Relaxed crystal structures

YB2C (R-3m), relaxed in r2SCAN:
{"group": "R-3m", "cell": {"a": 6.592, "c": 10.827}, "sites": [["Y", "3a", 0, 0, 0], ["Y", "6c", 0, 0, 0.3083], ["B", "18g", 0.2746, 0, 0.5], ["C", "9d", 0.5, 0, 0.5]]}

YBeC2 (Pbam), relaxed in r2SCAN:
{"group": "Pbam", "cell": {"a": 6.871, "b": 6.693, "c": 3.745}, "sites": [["Y", "4g", 0.31, 0.8161, 0], ["C", "4h", 0.4207, 0.0865, 0.5], ["Be", "4h", 0.4734, 0.3513, 0.5], ["C", "4h", 0.2065, 0.0386, 0.5]]}
